Relaxed surfaces of Pd4Au3Ga (I4/mmm)

Miller indices refer to the conventional cell with roughly a = 4.2 Å, c = 14.7 Å. A slab's termination, or an adsorbate's site, needn't be the most stable one. Unless it was free, the lattice is the bulk crystal's, which may come from another functional.

A (001) slab (3 Au, 1 Ga and 4 Pd atoms), relaxed in RPBE with the first 4 atoms held:
8
Lattice="4.2624 0 0 0 4.2624 0 0 0 19.7012" pbc="T T F"
Au 0 0 5.915
Au 2.131 2.131 5.938
Pd 2.131 0 7.836
Pd 0 2.131 7.836
Ga 0 0 9.638
Au 2.131 2.131 9.57
Pd 2.131 0 11.263
Pd 0 2.131 11.263

A (001) slab (3 Au, 1 Ga and 4 Pd atoms), relaxed in RPBE with the first 4 atoms held:
8
Lattice="4.2624 0 0 0 4.2624 0 0 0 19.7012" pbc="T T F"
Pd 2.131 0 5.955
Pd 0 2.131 5.955
Ga 0 0 7.628
Au 2.131 2.131 7.628
Pd 2.131 0 9.377
Pd 0 2.131 9.377
Au 0 0 11.297
Au 2.131 2.131 11.271

A (001) slab with CO added as an adsorbate (6 Au, 1 C, 2 Ga, 1 O and 8 Pd atoms), relaxed in RPBE with the first 8 atoms held:
18
Lattice="4.2624 4.2624 0 -4.2624 4.2624 0 0 0 19.7012" pbc="T T F"
Au 0 0 5.915
Au -2.131 2.131 5.938
Au 2.131 2.131 5.938
Au 0 4.262 5.915
Pd 0 2.131 7.836
Pd -2.131 4.262 7.836
Pd 2.131 4.262 7.836
Pd 0 6.394 7.836
Ga 0.037 0.038 9.539
Ga -0.014 4.251 9.537
Au 2.189 2.19 9.574
Au 2.041 6.301 9.645
Pd 0.012 2.192 11.181
Pd -2.081 4.274 11.179
Pd 2.268 4.251 11.469
Pd -0.011 6.52 11.465
C -1.291 7.227 12.857
O -1.462 7.059 14.005

A (001) slab with CO added as an adsorbate (6 Au, 1 C, 2 Ga, 1 O and 8 Pd atoms), relaxed in RPBE with the first 8 atoms held:
18
Lattice="4.2624 4.2624 0 -4.2624 4.2624 0 0 0 19.7012" pbc="T T F"
Au 0 0 5.915
Au -2.131 2.131 5.938
Au 2.131 2.131 5.938
Au 0 4.262 5.915
Pd 0 2.131 7.836
Pd -2.131 4.262 7.836
Pd 2.131 4.262 7.836
Pd 0 6.394 7.836
Au -2.131 6.369 9.503
Ga 0.02 4.262 9.579
Ga 4.243 4.262 9.579
Au -2.131 2.191 9.676
Pd 2.131 4.243 11.226
Pd 0.136 2.091 11.355
Pd -2.131 4.304 11.398
Pd -0.136 6.353 11.355
C -2.131 6.026 12.505
O -2.131 6.263 13.667

A (001) slab (6 Au, 2 Ga and 8 Pd atoms), relaxed in RPBE with the first 8 atoms held:
16
Lattice="4.2624 4.2624 0 -4.2624 4.2624 0 0 0 19.7012" pbc="T T F"
Au 0 0 5.915
Au -2.131 2.131 5.938
Au 2.131 2.131 5.938
Au 0 4.262 5.915
Pd 0 2.131 7.836
Pd -2.131 4.262 7.836
Pd 2.131 4.262 7.836
Pd 0 6.394 7.836
Ga 0 0 9.629
Au -2.131 2.132 9.566
Au 2.13 2.13 9.565
Ga -0.004 4.259 9.626
Pd 0 2.138 11.257
Pd -2.136 4.262 11.257
Pd 2.136 4.262 11.251
Pd 0 6.387 11.251

A (114) slab (15 Au, 5 Ga and 20 Pd atoms), relaxed in r2SCAN:
40
Lattice="5.8991 0 0 2.9496 9.3482 0 0 0 23.5527" pbc="T T F"
Au 5.903 0.111 7.003
Pd 1.548 2.31 7.203
Pd 4.357 2.309 7.203
Au 2.952 4.743 7.177
Au 5.902 4.746 7.213
Ga 2.953 0.091 7.325
Pd 4.398 7.18 7.316
Pd 7.406 7.18 7.317
Pd 1.423 0.35 9.39
Pd 4.48 0.35 9.391
Au 2.952 2.793 9.533
Au 5.9 2.782 9.484
Ga 2.951 7.449 9.484
Au 5.901 7.462 9.516
Pd 4.421 5.196 9.553
Pd 7.381 5.196 9.552
Au 2.949 0.924 11.735
Pd 4.417 7.895 11.714
Pd 7.381 7.896 11.714
Au 5.9 0.979 11.817
Pd 1.482 3.356 11.839
Pd 4.417 3.356 11.839
Au 2.95 5.626 11.776
Ga 5.899 5.626 11.776
Au 5.897 3.789 14.036
Pd 4.418 6.056 14
Pd 7.377 6.055 14
Au 2.947 8.458 14.02
Ga 2.948 3.803 14.069
Au 5.898 8.469 14.068
Pd 1.526 1.553 14.162
Pd 4.369 1.553 14.162
Ga 5.896 1.812 16.228
Pd 1.501 4.072 16.236
Pd 4.393 4.071 16.235
Au 5.897 6.505 16.34
Pd 4.351 8.941 16.35
Pd 7.441 8.942 16.35
Au 2.947 6.508 16.376
Au 2.946 1.792 16.549

A (116) slab (36 Au, 12 Ga and 48 Pd atoms), relaxed in r2SCAN:
96
Lattice="5.8991 0 0 0 22.8813 0 0 0 25.5161" pbc="T T F"
Au 0 2.591 7.381
Au 2.95 2.639 7.415
Pd 1.442 4.948 7.751
Pd 4.457 4.948 7.751
Au 0 7.19 7.767
Pd 1.477 16.428 8.039
Pd 4.422 16.428 8.039
Au 0 18.65 8.021
Ga 2.95 7.088 8.104
Pd 1.554 9.239 8.407
Pd 4.345 9.239 8.407
Ga 2.95 18.545 8.364
Pd 1.557 20.701 8.649
Pd 4.342 20.701 8.649
Au 0 0.145 8.828
Au 2.95 0.188 8.806
Au 0 11.517 9.009
Au 2.95 11.549 8.96
Pd 1.471 13.812 9.461
Pd 4.429 13.812 9.461
Pd 1.458 2.444 9.757
Pd 4.441 2.444 9.757
Ga 0 4.666 9.932
Au 2.95 4.686 9.938
Ga 0 15.967 10.088
Pd 1.413 6.882 10.18
Pd 4.486 6.882 10.18
Au 2.95 15.928 10.195
Pd 1.426 18.188 10.422
Pd 4.473 18.188 10.422
Au 0 9.238 10.75
Au 2.95 9.23 10.787
Au 0 20.536 10.952
Au 2.95 20.542 11.007
Pd 1.466 22.873 11.236
Pd 4.433 22.873 11.236
Pd 1.492 11.589 11.446
Pd 4.408 11.589 11.446
Au 0 13.831 11.764
Ga 2.95 13.764 11.848
Ga 2.95 2.305 11.928
Au 0 2.161 12.024
Pd 1.456 4.469 12.143
Pd 4.443 4.469 12.143
Pd 1.454 16.033 12.403
Pd 4.445 16.033 12.403
Au 2.95 6.835 12.577
Au 0 6.89 12.672
Au 2.95 18.341 12.844
Au 0 18.395 12.939
Pd 1.496 9.197 13.113
Pd 4.403 9.197 13.113
Pd 1.493 20.761 13.373
Pd 4.406 20.761 13.373
Au 2.95 0.188 13.492
Ga 0 0.044 13.588
Ga 0 11.467 13.668
Au 2.95 11.4 13.752
Pd 1.458 13.641 14.07
Pd 4.441 13.641 14.07
Pd 1.483 2.357 14.28
Pd 4.416 2.357 14.28
Au 0 4.689 14.509
Au 2.95 4.694 14.564
Au 0 16.001 14.73
Au 2.95 15.992 14.766
Pd 1.524 7.043 15.094
Pd 4.376 7.043 15.094
Au 0 9.303 15.321
Pd 1.536 18.348 15.336
Pd 4.363 18.348 15.336
Ga 2.95 9.263 15.428
Au 0 20.544 15.578
Ga 2.95 20.565 15.584
Pd 1.491 22.787 15.759
Pd 4.408 22.787 15.759
Pd 1.479 11.418 16.055
Pd 4.42 11.418 16.055
Au 2.95 13.713 16.507
Au 0 13.682 16.556
Au 0 2.161 16.71
Au 2.95 2.204 16.688
Pd 1.393 4.53 16.867
Pd 4.507 4.53 16.867
Pd 1.395 15.992 17.109
Pd 4.504 15.992 17.109
Ga 0 6.686 17.152
Ga 0 18.142 17.412
Au 2.95 6.581 17.495
Pd 1.472 8.803 17.477
Pd 4.427 8.803 17.477
Au 2.95 18.04 17.749
Pd 1.507 20.283 17.765
Pd 4.392 20.283 17.765
Au 0 22.592 18.101
Au 2.95 22.639 18.135

A (100) slab (15 Au, 5 Ga and 20 Pd atoms), relaxed in r2SCAN:
40
Lattice="4.1713 0 0 0 14.5036 0 0 0 22.6226" pbc="T T F"
Au 0 0 6.868
Pd 2.086 1.702 7.238
Au 0 3.636 7.19
Pd 2.086 5.662 7.186
Pd 2.086 8.842 7.186
Au 0 10.867 7.19
Pd 2.086 12.801 7.238
Ga 0 7.252 7.297
Pd 0 1.613 9.148
Pd 0 12.891 9.148
Ga 2.086 0 9.175
Au 2.086 3.612 9.205
Au 2.086 10.892 9.205
Pd 0 5.503 9.279
Pd 0 9.001 9.279
Au 2.086 7.252 9.351
Au 0 0 11.311
Pd 2.086 1.687 11.311
Au 0 3.507 11.311
Pd 2.086 5.417 11.311
Ga 0 7.252 11.311
Pd 2.086 9.087 11.311
Au 0 10.997 11.311
Pd 2.086 12.817 11.311
Pd 0 5.503 13.344
Au 2.086 7.252 13.272
Pd 0 9.001 13.344
Ga 2.086 0 13.447
Au 2.086 3.612 13.418
Au 2.086 10.892 13.418
Pd 0 1.613 13.474
Pd 0 12.891 13.474
Ga 0 7.252 15.326
Pd 2.086 1.702 15.385
Au 0 3.636 15.433
Pd 2.086 5.662 15.437
Pd 2.086 8.842 15.437
Au 0 10.867 15.433
Pd 2.086 12.801 15.385
Au 0 0 15.755

A (101) slab (18 Au, 6 Ga and 24 Pd atoms), relaxed in r2SCAN with the first 18 atoms held:
48
Lattice="7.8287 0 0 2.2226 8.0411 0 0 0 26.3065" pbc="T T F"
Au 2.258 1.54 11.149
Au 3.37 5.56 11.149
Pd 4.571 3.064 11.673
Pd 5.682 7.085 11.673
Au 5.606 0.614 12.148
Au 6.717 4.635 12.148
Pd 7.753 2.185 12.623
Pd 8.864 6.205 12.623
Au 2.236 3.71 13.147
Au 3.348 7.73 13.147
Pd 3.459 1.208 13.677
Pd 4.571 5.228 13.677
Ga 5.606 2.778 14.152
Ga 6.717 6.799 14.152
Pd 6.642 0.328 14.627
Pd 7.753 4.349 14.627
Au 1.147 1.847 15.158
Au 2.258 5.867 15.158
Au 4.549 5.213 7.374
Au 7.877 4.348 7.938
Pd 6.767 6.801 7.908
Au 6.762 0.264 7.98
Pd 5.711 2.739 7.953
Pd 2.138 5.888 8.687
Pd 0.904 1.925 8.754
Au 3.257 3.355 9.065
Au 4.384 7.506 9.059
Pd 4.561 0.896 9.647
Pd 5.752 4.917 9.722
Ga 7.856 6.497 10.139
Ga 6.712 2.459 10.208
Pd 7.712 0.007 10.575
Pd 8.83 4.078 10.563
Pd 3.462 3.371 15.694
Pd 4.471 7.425 15.702
Au 4.457 0.86 16.113
Au 5.627 5.019 16.091
Pd 6.597 2.504 16.51
Pd 7.831 6.496 16.738
Au 1.177 4.044 17.254
Au 2.238 8.007 17.286
Pd 3.567 5.518 17.731
Pd 2.413 1.491 17.788
Ga 5.656 7.106 18.044
Ga 4.444 3.095 18.086
Pd 5.367 0.79 18.584
Pd 6.416 4.617 18.567
Au 7.752 2.208 18.948
